Relaxed crystal structures

WFe2Be (Fm-3m), relaxed in PBE:
{"group": "Fm-3m", "cell": {"a": 5.654}, "sites": [["Be", "4a", 0, 0, 0], ["W", "4b", 0.5, 0.5, 0.5], ["Fe", "8c", 0.25, 0.25, 0.25]]}
